Relaxed point defects in In5Te6 (C2/m)

Each is one defect in a periodic cell, named by the atoms that it adds and removes. Nearby atoms may have rearranged, and its site needn't be the most stable one. Unless it was free, the lattice is the bulk crystal's, which may come from another functional.

One interstitial H atom (HIn15Te18), relaxed in r2SCAN+rVV10 with the lattice free:
34
Lattice="1.1851 6.45 7.0427 1.1851 -6.45 7.0427 12.3136 0 6.9831" pbc="T T T"
Te 3.648 -2.091 5.22
Te 3.648 2.164 5.22
Te 7.368 0.037 5.275
In 4.885 -4.147 7.005
In 4.885 4.22 7.005
In 4.625 0.037 7.17
Te 9.824 0.037 8.71
Te 2.419 -4.278 8.809
Te 6.128 -2.078 8.777
Te 2.263 0.037 8.841
Te 6.128 2.151 8.777
Te 2.419 4.351 8.809
In 7.283 -4.262 10.484
In 11.045 -2.054 10.508
In 11.045 2.128 10.508
In 7.283 4.335 10.484
In 3.621 -2.079 10.573
In 3.621 2.152 10.573
Te 12.248 -4.272 12.25
Te 12.248 4.345 12.25
Te 8.543 -2.096 12.26
Te 4.858 0.037 12.349
Te 12.273 0.037 12.31
Te 8.543 2.169 12.26
In 13.495 -6.413 14.022
In 13.469 -2.236 14.037
In 9.773 0.037 14.03
In 13.469 2.309 14.037
In 9.792 -4.113 14.058
In 9.792 4.186 14.058
Te 11.013 -2.092 15.832
Te 7.279 0.037 15.753
Te 11.013 2.165 15.832
H 11.12 0.037 18.392
